Relaxed structures from a DFT study of La on W's site in free-standing monolayer 2H-WS2

They can include metastable forms and reference structures, such as a clean host or a free molecule. Learned potentials proposed many of the starting structures, and made any amorphous part.

A slab (LaS72W35, charge -2, net moment 1 μB), relaxed in HSE06:
108
Lattice="18.9535 0 0 -9.4768 16.4142 0 0 0 19" pbc="T T F"
S 6.33 1.826 7.947
S 9.477 1.826 7.946
S 12.625 1.826 7.947
S -0.001 2.158 7.869
S 4.746 4.568 7.947
S 7.901 4.561 7.946
S 11.054 4.561 7.946
S 14.208 4.568 7.947
S -1.607 4.676 7.937
S 1.607 4.674 7.937
S -3.164 7.329 7.938
S 0 7.343 7.937
S 3.163 7.328 7.938
S 6.32 7.294 7.946
S 9.477 7.292 7.946
S 12.634 7.294 7.946
S -4.712 10.011 7.938
S -1.57 10.036 7.938
S 1.57 10.036 7.938
S 4.712 10.01 7.938
S 7.894 10.019 7.947
S 11.06 10.019 7.948
S -6.232 12.686 7.937
S -3.118 12.743 7.937
S 3.118 12.742 7.937
S 6.232 12.685 7.937
S 0 12.756 7.938
S -7.609 15.336 7.869
S 7.607 15.335 7.869
S -4.625 15.469 7.937
S -1.548 15.489 7.938
S 1.548 15.49 7.938
S 4.623 15.468 7.937
S 3.157 1.822 7.975
S 15.8 1.821 7.976
S 9.477 12.77 7.975
La 0 -0.001 9.496
W 4.745 2.739 9.503
W 7.903 2.739 9.504
W 11.052 2.739 9.504
W 14.21 2.738 9.503
W -1.605 2.886 9.502
W 1.608 2.883 9.502
W -3.18 5.53 9.504
W 0 5.549 9.503
W 3.179 5.53 9.504
W 6.324 5.474 9.504
W 9.477 5.471 9.504
W 12.631 5.474 9.504
W -4.735 8.209 9.504
W -1.58 8.232 9.504
W 1.58 8.232 9.504
W 4.735 8.209 9.504
W 7.898 8.201 9.504
W 11.056 8.201 9.504
W -6.277 10.896 9.504
W -3.138 10.93 9.504
W 0 10.943 9.505
W 3.138 10.93 9.504
W 6.277 10.896 9.504
W 9.477 10.936 9.503
W -7.783 13.579 9.502
W -4.672 13.64 9.503
W 4.671 13.639 9.503
W 7.783 13.58 9.501
W -1.558 13.666 9.504
W 1.558 13.666 9.504
W -6.175 16.365 9.502
W -3.098 16.402 9.504
W 0 16.41 9.504
W 3.098 16.403 9.504
W 6.175 16.361 9.501
S 3.156 1.822 11.029
S 15.801 1.82 11.027
S 9.477 12.771 11.029
S 6.329 1.826 11.06
S 9.477 1.827 11.062
S 12.626 1.826 11.06
S -0.001 2.153 11.131
S 4.746 4.568 11.06
S 7.901 4.561 11.062
S 11.054 4.561 11.062
S 14.208 4.567 11.06
S -1.607 4.674 11.069
S 1.607 4.672 11.069
S -3.164 7.328 11.07
S 0 7.342 11.071
S 3.164 7.327 11.07
S 6.32 7.294 11.062
S 9.477 7.292 11.062
S 12.633 7.294 11.062
S -4.713 10.011 11.07
S -1.57 10.036 11.071
S 1.571 10.036 11.071
S 4.713 10.011 11.07
S 7.894 10.02 11.06
S 11.06 10.02 11.06
S -6.234 12.687 11.069
S -3.119 12.743 11.071
S 3.119 12.743 11.071
S 6.234 12.686 11.068
S 0 12.756 11.071
S -7.614 15.339 11.131
S 7.611 15.338 11.131
S -4.627 15.469 11.069
S -1.549 15.49 11.07
S 1.549 15.49 11.07
S 4.626 15.469 11.069

A slab (LaS72W35, charge +1), relaxed in HSE06:
108
Lattice="18.9535 0 0 -9.4768 16.4142 0 0 0 19" pbc="T T F"
S -0.049 2.463 7.741
S -7.362 15.138 7.74
S 7.465 15.254 7.726
S 3.08 1.776 8.018
S 15.738 1.883 7.956
S -1.66 4.804 8.029
S 1.613 4.795 8.008
S -6.143 12.572 8.029
S 6.191 12.632 7.993
S 9.502 12.691 7.956
S -4.514 15.411 8.008
S 4.559 15.46 7.994
S 6.332 1.822 8.064
S 9.469 1.821 8.093
S 12.583 1.836 8.055
S 4.744 4.57 8.063
S 7.898 4.559 8.092
S 11.042 4.569 8.101
S 14.18 4.608 8.083
S 6.313 7.288 8.092
S 9.479 7.277 8.1
S 12.636 7.294 8.122
S -3.177 7.36 8.125
S -0.01 7.397 8.105
S 3.166 7.353 8.1
S -4.69 9.98 8.125
S -1.565 10.037 8.137
S 1.565 10.043 8.119
S 4.701 9.999 8.084
S 7.883 9.978 8.054
S 11.082 9.975 8.083
S -3.074 12.704 8.105
S 0.005 12.746 8.119
S 3.093 12.727 8.072
S -1.524 15.477 8.1
S 1.534 15.484 8.085
La 0.091 0.048 8.784
W 6.203 16.373 9.45
W -1.643 2.92 9.463
W 1.558 2.978 9.512
W -7.763 13.528 9.463
W 7.802 13.601 9.45
W -6.115 16.272 9.512
W 12.584 0.004 9.615
W 4.712 2.72 9.588
W 7.889 2.731 9.644
W 11.042 2.74 9.648
W 14.195 2.739 9.583
W 3.18 5.52 9.633
W 6.31 5.464 9.644
W -0.007 5.568 9.621
W 7.895 8.192 9.647
W 6.297 10.895 9.614
W 9.47 10.923 9.582
W -4.656 13.622 9.622
W 4.686 13.647 9.58
W -3.104 16.406 9.634
W 9.484 0.001 9.663
W -3.199 5.539 9.659
W 9.466 5.464 9.662
W 12.617 5.473 9.668
W -1.586 8.236 9.701
W 1.584 8.24 9.682
W 4.744 8.21 9.662
W 11.049 8.189 9.668
W 14.208 8.201 9.704
W -6.278 10.872 9.659
W -3.135 10.92 9.701
W 0.008 10.946 9.701
W 3.15 10.937 9.665
W -1.547 13.664 9.683
W 1.571 13.672 9.666
S 0.001 1.954 10.901
S -7.779 15.434 10.901
S 7.855 15.476 10.851
S 3.057 1.763 11.032
S 15.845 1.801 11.028
S 9.484 12.823 11.026
S 6.312 12.755 11.111
S 4.727 15.502 11.111
S 6.279 1.833 11.178
S 9.468 1.832 11.216
S 12.647 1.825 11.178
S 4.727 4.52 11.178
S 7.88 4.549 11.21
S 11.041 4.55 11.223
S 14.203 4.527 11.197
S -1.597 4.6 11.156
S 1.582 4.645 11.178
S 0.005 7.323 11.241
S 3.176 7.309 11.227
S 6.322 7.282 11.215
S 9.461 7.286 11.223
S 12.611 7.28 11.248
S 4.748 10.031 11.217
S 7.905 10.039 11.177
S 11.023 10.035 11.196
S -6.288 12.729 11.157
S -3.131 12.754 11.242
S 3.17 12.772 11.208
S -4.66 15.459 11.178
S -1.557 15.508 11.228
S 1.586 15.508 11.218
S -3.169 7.308 11.264
S -4.731 10.014 11.264
S -1.565 10.037 11.274
S 1.596 10.043 11.255
S 0.02 12.772 11.255

A slab (LaS72W35, net moment 3 μB), relaxed in HSE06:
108
Lattice="18.9535 0 0 -9.4768 16.4142 0 0 0 19" pbc="T T F"
S 0.001 2.21 7.864
S -7.561 15.308 7.864
S 7.563 15.308 7.864
S 3.149 1.816 8.011
S 6.334 1.829 7.996
S 9.478 1.827 8.001
S 12.622 1.829 7.996
S 15.808 1.816 8.011
S 4.753 4.569 7.996
S 7.903 4.561 8.001
S 11.053 4.561 8.001
S 14.204 4.569 7.996
S -1.61 4.7 7.973
S 1.612 4.7 7.973
S -3.166 7.33 7.997
S 3.169 7.33 7.997
S 6.323 7.292 8.001
S 9.478 7.289 8.001
S 12.633 7.292 8.001
S 0.001 7.353 7.994
S -4.71 10.005 7.997
S -1.568 10.036 7.999
S 1.571 10.036 7.999
S 4.713 10.005 7.997
S 7.896 10.014 7.996
S 11.06 10.014 7.996
S -6.21 12.668 7.973
S -3.107 12.737 7.994
S 3.109 12.737 7.994
S 6.213 12.668 7.973
S 0.001 12.755 7.999
S 9.478 12.779 8.011
S -4.599 15.458 7.973
S -1.543 15.491 7.997
S 1.545 15.491 7.997
S 4.602 15.458 7.973
La 0.001 -0.001 9.419
W 4.746 2.738 9.548
W 14.21 2.738 9.548
W -1.599 2.915 9.529
W 1.601 2.915 9.529
W 9.478 10.935 9.548
W -7.751 13.57 9.529
W 7.753 13.57 9.529
W -6.151 16.341 9.529
W 6.153 16.341 9.529
W 9.478 0.002 9.564
W 7.904 2.739 9.56
W 11.052 2.739 9.56
W -3.183 5.523 9.557
W 3.185 5.523 9.557
W 6.325 5.473 9.56
W 9.478 5.471 9.561
W 12.631 5.473 9.56
W 0.001 5.55 9.552
W -1.581 8.231 9.565
W 1.583 8.231 9.565
W 4.742 8.205 9.564
W 7.899 8.2 9.56
W 11.057 8.2 9.56
W 14.214 8.205 9.564
W -6.284 10.894 9.557
W -3.137 10.927 9.565
W 0.001 10.942 9.568
W 3.14 10.927 9.565
W 6.286 10.894 9.557
W -4.668 13.638 9.552
W 4.671 13.638 9.552
W -1.555 13.668 9.565
W 1.558 13.668 9.565
W -3.1 16.409 9.557
W 3.102 16.409 9.557
S 3.133 1.808 11.056
S 6.323 1.83 11.113
S 9.478 1.83 11.123
S 12.633 1.83 11.113
S 15.823 1.808 11.056
S 0.001 2.122 11.136
S 4.748 4.558 11.113
S 7.902 4.56 11.12
S 11.054 4.56 11.12
S 14.208 4.558 11.113
S -1.602 4.67 11.121
S 1.604 4.67 11.121
S -3.166 7.321 11.128
S 0.001 7.339 11.129
S 3.169 7.321 11.128
S 6.325 7.291 11.123
S 9.478 7.291 11.12
S 12.631 7.291 11.123
S -4.718 10.009 11.128
S -1.571 10.034 11.134
S 1.574 10.034 11.134
S 4.721 10.009 11.128
S 7.903 10.023 11.113
S 11.053 10.023 11.113
S -6.232 12.69 11.121
S -3.119 12.743 11.129
S 3.121 12.743 11.129
S 6.235 12.69 11.121
S 0.001 12.758 11.134
S 9.478 12.797 11.056
S -7.637 15.352 11.136
S 7.639 15.352 11.136
S -4.629 15.467 11.121
S -1.551 15.495 11.128
S 1.553 15.495 11.128
S 4.632 15.467 11.121

A slab (LaS72W35, charge -1), relaxed in HSE06:
108
Lattice="18.9535 0 0 -9.4768 16.4142 0 0 0 19" pbc="T T F"
S 6.331 1.828 7.934
S 9.478 1.828 7.931
S 12.624 1.828 7.934
S 0.001 2.168 7.898
S 4.75 4.567 7.934
S 7.903 4.561 7.931
S 11.053 4.561 7.931
S 14.205 4.567 7.934
S -1.611 4.69 7.927
S 1.614 4.689 7.927
S -3.165 7.331 7.922
S 0.001 7.348 7.921
S 3.167 7.331 7.922
S 6.324 7.292 7.931
S 9.478 7.29 7.931
S 12.632 7.292 7.931
S -4.71 10.006 7.922
S -1.569 10.036 7.922
S 1.571 10.036 7.922
S 4.712 10.006 7.922
S 7.897 10.017 7.934
S 11.059 10.017 7.934
S -6.22 12.672 7.927
S -3.112 12.739 7.921
S 3.114 12.739 7.921
S 6.222 12.672 7.927
S 0.001 12.755 7.922
S -7.598 15.329 7.898
S 7.6 15.329 7.898
S -4.608 15.465 7.927
S -1.543 15.49 7.922
S 1.545 15.49 7.922
S 4.61 15.465 7.927
S 3.154 1.82 7.97
S 15.802 1.82 7.97
S 9.478 12.773 7.97
La 0.001 -0.001 9.512
W 4.747 2.739 9.493
W 7.904 2.741 9.49
W 11.051 2.741 9.49
W 14.209 2.739 9.493
W -1.605 2.903 9.496
W 1.607 2.903 9.496
W -3.187 5.536 9.491
W 3.189 5.536 9.491
W 6.327 5.473 9.49
W 9.478 5.471 9.49
W 12.629 5.473 9.49
W 0.001 5.56 9.492
W -4.736 8.207 9.49
W -1.58 8.234 9.49
W 1.582 8.234 9.49
W 4.738 8.207 9.49
W 7.9 8.198 9.49
W 11.056 8.198 9.49
W -6.275 10.884 9.491
W -3.135 10.927 9.49
W 0.001 10.942 9.489
W 3.137 10.927 9.49
W 6.277 10.884 9.491
W 9.478 10.934 9.493
W -7.764 13.571 9.496
W -4.66 13.633 9.492
W 4.662 13.633 9.492
W 7.767 13.571 9.496
W -1.554 13.666 9.49
W 1.556 13.665 9.49
W -6.158 16.353 9.496
W -3.087 16.406 9.491
W 0.001 16.411 9.49
W 3.089 16.406 9.491
W 6.161 16.353 9.496
S 3.157 1.822 11.021
S 6.334 1.828 11.049
S 9.478 1.828 11.049
S 12.622 1.828 11.049
S 15.798 1.822 11.021
S 4.751 4.569 11.049
S 7.903 4.561 11.05
S 11.053 4.561 11.05
S 14.204 4.569 11.049
S 6.323 7.292 11.049
S 9.478 7.289 11.05
S 12.633 7.292 11.049
S 7.896 10.015 11.049
S 11.06 10.015 11.049
S 9.478 12.769 11.021
S 0.001 2.18 11.102
S -1.613 4.695 11.058
S 1.615 4.695 11.058
S -3.165 7.332 11.058
S 3.167 7.332 11.058
S 0.001 7.35 11.059
S -4.708 10.005 11.058
S -1.568 10.036 11.057
S 1.57 10.036 11.057
S 4.71 10.005 11.058
S -6.216 12.668 11.058
S -3.109 12.738 11.059
S 3.112 12.738 11.059
S 6.218 12.668 11.058
S 0.001 12.754 11.057
S -7.587 15.323 11.102
S 7.589 15.323 11.102
S -4.602 15.463 11.058
S -1.542 15.489 11.058
S 1.544 15.489 11.058
S 4.605 15.463 11.058

A slab (LaS72W35, charge +2, net moment 1 μB), relaxed in rev-vdW-DF2:
108
Lattice="19.0394 0 0 -9.5197 16.4886 0 0 0 19" pbc="T T F"
S -0.008 2.466 7.718
S -7.421 15.257 7.716
S 7.441 15.278 7.714
S 9.525 12.773 7.947
S 3.153 1.83 7.971
S 6.378 1.838 8.047
S 12.654 1.84 8.046
S 15.862 1.85 7.96
S -1.65 4.82 7.997
S 1.641 4.818 7.993
S -6.186 12.656 7.995
S 6.195 12.668 7.989
S -4.547 15.504 7.987
S 4.556 15.512 7.985
S 9.519 1.831 8.077
S 4.781 4.606 8.054
S 7.94 4.585 8.08
S 11.097 4.587 8.082
S 14.254 4.613 8.058
S 6.346 7.327 8.084
S 9.52 7.314 8.084
S 12.693 7.328 8.089
S -3.188 7.39 8.096
S -0.002 7.428 8.085
S 3.186 7.388 8.092
S -4.717 10.035 8.094
S 4.72 10.039 8.086
S 7.917 10.03 8.051
S 11.124 10.029 8.056
S -1.573 10.086 8.112
S 1.573 10.088 8.108
S -3.095 12.775 8.079
S 0.001 12.806 8.105
S 3.098 12.779 8.074
S -1.535 15.554 8.084
S 1.537 15.555 8.081
La 0.017 0.031 8.75
W -1.617 2.954 9.479
W 1.603 2.964 9.489
W -7.801 13.617 9.467
W 7.809 13.63 9.467
W -6.17 16.396 9.49
W 6.186 16.414 9.479
W 6.398 0.003 9.635
W 12.642 0.005 9.632
W 4.749 2.739 9.588
W 14.281 2.743 9.588
W 3.204 5.547 9.643
W -0.001 5.582 9.616
W 15.832 5.552 9.648
W 6.322 10.94 9.638
W 12.721 10.935 9.646
W 9.518 10.982 9.588
W -4.694 13.699 9.609
W 4.698 13.703 9.602
W 9.521 0.008 9.67
W 7.937 2.749 9.651
W 11.1 2.751 9.651
W 6.35 5.498 9.655
W 9.518 5.493 9.664
W 12.686 5.5 9.66
W 4.769 8.242 9.679
W 7.933 8.232 9.657
W 11.105 8.232 9.661
W 14.27 8.241 9.687
W -1.593 8.274 9.692
W 1.593 8.275 9.689
W -3.155 10.977 9.689
W 0.001 10.995 9.703
W 3.158 10.979 9.683
W -1.562 13.732 9.682
W 1.567 13.733 9.679
S 0.001 1.938 10.9
S -7.859 15.531 10.891
S 7.873 15.538 10.882
S 3.089 1.789 11.053
S 15.942 1.797 11.051
S 9.522 12.891 11.051
S 6.32 1.844 11.202
S 9.518 1.845 11.242
S 12.715 1.842 11.202
S 4.759 4.547 11.205
S 14.276 4.548 11.209
S -1.595 4.634 11.182
S 1.592 4.642 11.186
S 7.929 4.575 11.236
S 11.104 4.575 11.238
S 6.36 7.317 11.25
S 9.517 7.323 11.241
S 7.953 10.085 11.208
S 11.082 10.085 11.211
S -6.321 12.799 11.168
S -3.161 12.82 11.249
S 3.167 12.823 11.243
S 6.325 12.803 11.16
S -4.711 15.549 11.177
S -1.576 15.581 11.249
S 1.581 15.581 11.247
S 4.723 15.557 11.166
S -3.185 7.339 11.266
S 0.001 7.35 11.255
S 3.187 7.339 11.259
S 12.676 7.317 11.256
S -4.76 10.065 11.264
S -1.584 10.083 11.286
S 1.59 10.084 11.282
S 4.764 10.068 11.256
S 0.004 12.828 11.279

A slab (LaS72W35, charge +1, net moment 2 μB), relaxed in rev-vdW-DF2:
108
Lattice="19.0394 0 0 -9.5197 16.4886 0 0 0 19" pbc="T T F"
S 0 2.381 7.751
S -7.455 15.297 7.75
S 7.458 15.298 7.751
S 3.19 1.84 7.963
S 6.385 1.837 8.032
S 12.658 1.838 8.032
S 15.854 1.839 7.965
S 4.785 4.608 8.032
S 14.257 4.608 8.032
S -1.638 4.787 7.982
S 1.639 4.785 7.982
S 7.921 10.041 8.032
S 11.121 10.041 8.032
S -6.193 12.676 7.982
S 6.195 12.676 7.982
S 9.521 12.806 7.964
S -4.554 15.514 7.982
S 4.555 15.513 7.982
S 9.521 1.832 8.059
S 7.943 4.585 8.057
S 11.099 4.585 8.057
S 6.348 7.328 8.059
S 9.521 7.317 8.057
S 12.694 7.327 8.059
S -3.183 7.382 8.061
S 0.001 7.414 8.053
S 3.185 7.382 8.06
S -4.718 10.04 8.06
S 4.72 10.04 8.06
S -1.571 10.084 8.078
S 1.573 10.084 8.078
S -3.097 12.781 8.053
S 0.001 12.807 8.078
S 3.099 12.78 8.053
S -1.534 15.554 8.06
S 1.536 15.554 8.061
La 0.003 -0.001 8.929
W -1.608 2.932 9.486
W 1.612 2.93 9.485
W -7.786 13.628 9.485
W 7.788 13.628 9.485
W -6.175 16.418 9.485
W 6.176 16.415 9.486
W 6.409 -0.001 9.617
W 12.632 -0.001 9.617
W 4.763 2.749 9.574
W 14.28 2.748 9.574
W 7.941 2.752 9.631
W 11.101 2.751 9.631
W -3.203 5.549 9.617
W 3.205 5.549 9.617
W 6.354 5.499 9.631
W 9.521 5.496 9.638
W 12.688 5.499 9.631
W 0.001 5.578 9.593
W 4.766 8.241 9.65
W 7.935 8.236 9.631
W 11.107 8.236 9.631
W 14.276 8.241 9.65
W -6.314 10.938 9.617
W 6.316 10.938 9.617
W 9.521 10.99 9.574
W -4.688 13.699 9.593
W 4.69 13.699 9.594
W 9.521 0.005 9.65
W -1.589 8.269 9.655
W 1.592 8.269 9.655
W -3.152 10.976 9.655
W 0.001 10.992 9.67
W 3.154 10.976 9.655
W -1.562 13.731 9.655
W 1.564 13.731 9.656
S 0.001 1.973 10.952
S -7.811 15.502 10.953
S 7.812 15.502 10.952
S 3.118 1.798 11.052
S 15.926 1.798 11.051
S 9.521 12.889 11.052
S 6.33 1.843 11.184
S 9.521 1.846 11.22
S 12.712 1.844 11.185
S -1.598 4.642 11.159
S 1.6 4.64 11.159
S 4.763 4.559 11.184
S 7.934 4.58 11.212
S 11.107 4.58 11.212
S 14.279 4.558 11.185
S -3.182 7.34 11.229
S 0.001 7.349 11.223
S 3.184 7.339 11.229
S 6.36 7.32 11.22
S 9.521 7.327 11.212
S 12.682 7.321 11.22
S -4.754 10.061 11.229
S -1.583 10.077 11.249
S 1.585 10.077 11.249
S 4.756 10.061 11.229
S 7.953 10.085 11.184
S 11.089 10.085 11.184
S -6.299 12.783 11.159
S -3.154 12.813 11.223
S 0.001 12.821 11.25
S 3.156 12.813 11.223
S 6.301 12.782 11.159
S -4.7 15.552 11.159
S -1.571 15.575 11.229
S 1.572 15.575 11.229
S 4.701 15.552 11.16

A slab (LaS72W35, net moment 1 μB), relaxed in rev-vdW-DF2:
108
Lattice="19.0394 0 0 -9.5197 16.4886 0 0 0 19" pbc="T T F"
S -0.015 2.287 7.802
S -7.495 15.32 7.797
S 7.531 15.358 7.802
S 3.178 1.824 7.974
S 6.373 1.836 8.006
S 9.519 1.834 8.024
S 12.657 1.839 8.006
S 15.833 1.851 7.964
S 4.776 4.599 8
S 7.939 4.583 8.02
S 11.096 4.586 8.021
S 14.256 4.608 8.006
S 1.623 4.749 7.965
S -1.638 4.752 7.973
S 6.347 7.328 8.018
S 9.52 7.322 8.02
S 12.691 7.328 8.024
S -3.183 7.376 8.02
S -0.002 7.4 8.012
S 3.18 7.373 8.015
S -4.719 10.041 8.022
S 4.725 10.048 8.015
S -1.571 10.081 8.032
S 1.574 10.084 8.029
S 7.925 10.053 8
S 11.116 10.051 8.006
S -6.2 12.688 7.968
S 6.218 12.709 7.965
S -3.102 12.784 8.018
S 0.003 12.809 8.032
S 3.111 12.79 8.013
S 9.529 12.825 7.975
S -4.568 15.514 7.968
S 4.585 15.531 7.974
S -1.536 15.555 8.022
S 1.541 15.557 8.02
La -9.486 16.469 9.161
W -1.622 2.903 9.495
W 1.598 2.916 9.501
W -7.775 13.619 9.502
W 7.793 13.646 9.501
W -6.162 16.413 9.502
W 6.195 16.442 9.495
W 9.522 0.002 9.61
W 12.624 -0.001 9.587
W 4.759 2.75 9.556
W 7.938 2.752 9.596
W 11.097 2.756 9.597
W 14.267 2.755 9.558
W 3.199 5.548 9.58
W 6.35 5.499 9.592
W 9.517 5.498 9.599
W 12.682 5.5 9.597
W -3.206 5.556 9.587
W -0.002 5.576 9.569
W 4.761 8.244 9.602
W 7.933 8.24 9.592
W 11.105 8.239 9.596
W 14.278 8.241 9.61
W -1.588 8.266 9.611
W 1.589 8.268 9.607
W -6.306 10.936 9.588
W 6.315 10.945 9.58
W -3.148 10.973 9.614
W 0.003 10.991 9.62
W 3.154 10.979 9.608
W 9.518 10.992 9.556
W -4.681 13.695 9.575
W -1.558 13.729 9.614
W 1.566 13.731 9.611
W 4.69 13.702 9.569
W -3.104 16.482 9.588
S -0.003 2.033 11.029
S -7.728 15.454 11.045
S 7.757 15.475 11.03
S 3.132 1.801 11.055
S 15.891 1.818 11.061
S -1.61 4.655 11.135
S 1.602 4.661 11.14
S -6.272 12.759 11.15
S 6.284 12.77 11.14
S 9.526 12.876 11.056
S -4.666 15.541 11.15
S 4.684 15.555 11.135
S 6.336 1.843 11.155
S 9.518 1.844 11.182
S 12.695 1.842 11.158
S 4.76 4.569 11.152
S 7.93 4.583 11.173
S 11.1 4.584 11.177
S 14.271 4.574 11.158
S -3.18 7.347 11.191
S 3.182 7.345 11.182
S 6.353 7.325 11.174
S 9.516 7.33 11.173
S 12.682 7.324 11.181
S 0.002 7.357 11.183
S -4.743 10.055 11.192
S -1.577 10.075 11.203
S 1.585 10.077 11.199
S 4.75 10.061 11.182
S 7.943 10.081 11.152
S 11.092 10.08 11.155
S -3.138 12.804 11.188
S 0.006 12.817 11.203
S 3.149 12.809 11.184
S -1.56 15.569 11.192
S 1.566 15.569 11.191

A slab (LaS72W35, charge -1), relaxed in rev-vdW-DF2:
108
Lattice="19.0394 0 0 -9.5197 16.4886 0 0 0 19" pbc="T T F"
S 6.359 1.838 7.924
S 9.52 1.837 7.922
S 12.681 1.838 7.925
S 0 2.172 7.879
S 4.77 4.589 7.925
S 7.937 4.583 7.923
S 11.103 4.583 7.923
S 14.27 4.589 7.925
S -1.619 4.71 7.916
S 1.62 4.71 7.916
S 6.35 7.327 7.923
S 9.52 7.325 7.923
S 12.689 7.327 7.923
S -3.18 7.365 7.914
S 0 7.382 7.913
S 3.18 7.365 7.914
S -4.732 10.053 7.914
S -1.577 10.082 7.914
S 1.577 10.082 7.914
S 4.732 10.053 7.914
S 7.931 10.064 7.925
S 11.109 10.064 7.925
S -6.25 12.732 7.916
S 6.25 12.732 7.916
S -3.127 12.799 7.913
S 0 12.814 7.914
S 3.127 12.798 7.913
S -7.638 15.403 7.878
S 7.638 15.403 7.878
S -4.63 15.537 7.916
S 4.631 15.536 7.916
S -1.552 15.561 7.914
S 1.552 15.561 7.914
S 3.167 1.829 7.957
S 15.871 1.829 7.956
S 9.519 12.831 7.956
La -0.001 -0.001 9.5
W 9.52 -0.001 9.499
W 4.766 2.752 9.499
W 7.939 2.753 9.499
W 11.101 2.753 9.499
W 14.274 2.752 9.499
W -1.613 2.911 9.5
W 1.613 2.912 9.5
W 6.353 5.499 9.499
W 9.52 5.497 9.499
W 12.687 5.499 9.499
W -3.201 5.561 9.499
W 0 5.582 9.499
W 3.202 5.56 9.499
W -4.758 8.246 9.499
W 4.758 8.246 9.499
W 7.934 8.238 9.499
W 11.105 8.238 9.499
W -1.588 8.271 9.499
W 1.588 8.271 9.499
W -6.305 10.937 9.499
W 6.305 10.936 9.499
W -3.151 10.978 9.499
W 0 10.993 9.499
W 3.151 10.978 9.499
W 9.52 10.986 9.499
W -7.805 13.637 9.5
W 7.805 13.636 9.5
W -4.685 13.699 9.499
W -1.563 13.729 9.499
W 1.563 13.729 9.499
W 4.685 13.698 9.499
W -6.192 16.43 9.5
W 6.191 16.43 9.5
W -3.104 16.482 9.499
W 3.104 16.482 9.499
S 3.168 1.829 11.042
S 15.871 1.829 11.043
S 9.52 12.83 11.043
S 6.359 1.838 11.074
S 9.52 1.837 11.076
S 12.68 1.838 11.074
S 0 2.173 11.121
S 4.77 4.589 11.074
S 7.937 4.583 11.075
S 11.103 4.583 11.075
S 14.269 4.589 11.074
S -1.619 4.711 11.082
S 1.62 4.711 11.083
S 6.35 7.327 11.076
S 9.52 7.324 11.075
S 12.689 7.327 11.076
S -3.18 7.365 11.085
S 0 7.382 11.085
S 3.18 7.365 11.085
S -4.732 10.053 11.085
S -1.577 10.083 11.084
S 1.577 10.082 11.084
S 4.732 10.053 11.085
S 7.931 10.064 11.074
S 11.109 10.064 11.074
S -6.25 12.732 11.082
S 6.25 12.732 11.083
S -3.127 12.798 11.085
S 0 12.814 11.084
S 3.127 12.798 11.085
S -7.638 15.403 11.121
S 7.637 15.402 11.122
S -4.63 15.537 11.083
S 4.63 15.536 11.083
S -1.551 15.561 11.084
S 1.552 15.561 11.085

A slab (LaS72W35, charge -2, net moment 1 μB), relaxed in rev-vdW-DF2:
108
Lattice="19.0394 0 0 -9.5197 16.4886 0 0 0 19" pbc="T T F"
S 6.356 1.834 7.924
S 9.52 1.834 7.921
S 12.684 1.834 7.923
S 0 2.154 7.851
S 4.766 4.587 7.924
S 7.935 4.581 7.922
S 11.104 4.581 7.922
S 14.274 4.587 7.923
S -1.613 4.694 7.913
S 1.613 4.693 7.914
S 6.348 7.327 7.921
S 9.52 7.326 7.922
S 12.691 7.327 7.921
S -3.177 7.361 7.913
S 0 7.375 7.912
S 3.177 7.36 7.913
S -4.734 10.057 7.913
S -1.577 10.082 7.912
S 1.577 10.082 7.912
S 4.734 10.057 7.912
S 7.93 10.068 7.923
S 11.109 10.068 7.923
S -6.262 12.746 7.913
S 6.262 12.745 7.913
S -3.133 12.801 7.912
S 0 12.814 7.912
S 3.133 12.801 7.912
S -7.654 15.412 7.851
S 7.654 15.412 7.851
S -4.649 15.539 7.913
S 4.649 15.539 7.913
S -1.557 15.56 7.913
S 1.556 15.56 7.913
S 3.167 1.828 7.955
S 15.874 1.828 7.955
S 9.52 12.833 7.954
La 0 0 9.503
W 4.764 2.751 9.498
W 7.938 2.75 9.497
W 11.102 2.75 9.497
W 14.276 2.75 9.497
W -1.612 2.897 9.499
W 1.613 2.896 9.499
W 6.351 5.499 9.497
W 9.52 5.496 9.496
W 12.689 5.499 9.497
W -3.193 5.554 9.497
W 0 5.573 9.497
W 3.193 5.554 9.497
W -4.756 8.247 9.496
W 4.756 8.247 9.496
W 7.933 8.239 9.496
W 11.107 8.239 9.497
W -1.587 8.269 9.496
W 1.587 8.269 9.496
W -6.306 10.947 9.497
W 6.306 10.946 9.497
W -3.152 10.98 9.496
W 0 10.992 9.496
W 3.152 10.98 9.496
W 9.52 10.988 9.497
W -7.818 13.644 9.499
W 7.818 13.644 9.499
W -4.694 13.703 9.497
W -1.565 13.728 9.496
W 1.565 13.728 9.496
W 4.694 13.702 9.497
W -6.205 16.437 9.499
W 6.205 16.436 9.499
W -3.113 16.477 9.497
W 0 16.484 9.496
W 3.113 16.477 9.497
S 3.168 1.829 11.043
S 15.873 1.828 11.042
S 9.52 12.831 11.042
S 6.357 1.834 11.071
S 9.52 1.834 11.072
S 12.683 1.834 11.071
S 0 2.158 11.149
S 4.767 4.588 11.071
S 7.936 4.582 11.071
S 11.104 4.582 11.071
S 14.273 4.587 11.071
S -1.613 4.695 11.082
S 1.613 4.695 11.082
S 6.348 7.327 11.072
S 9.52 7.326 11.071
S 12.691 7.327 11.072
S -3.177 7.362 11.08
S 0 7.376 11.081
S 3.177 7.361 11.08
S -4.734 10.057 11.08
S -1.577 10.082 11.08
S 1.577 10.082 11.08
S 4.733 10.056 11.08
S 7.93 10.067 11.07
S 11.109 10.067 11.071
S -6.261 12.745 11.082
S 6.261 12.744 11.082
S -3.132 12.801 11.081
S 0 12.813 11.08
S 3.132 12.8 11.081
S -7.652 15.41 11.149
S 7.651 15.41 11.148
S -4.648 15.538 11.082
S 4.647 15.538 11.082
S -1.556 15.559 11.081
S 1.556 15.559 11.08
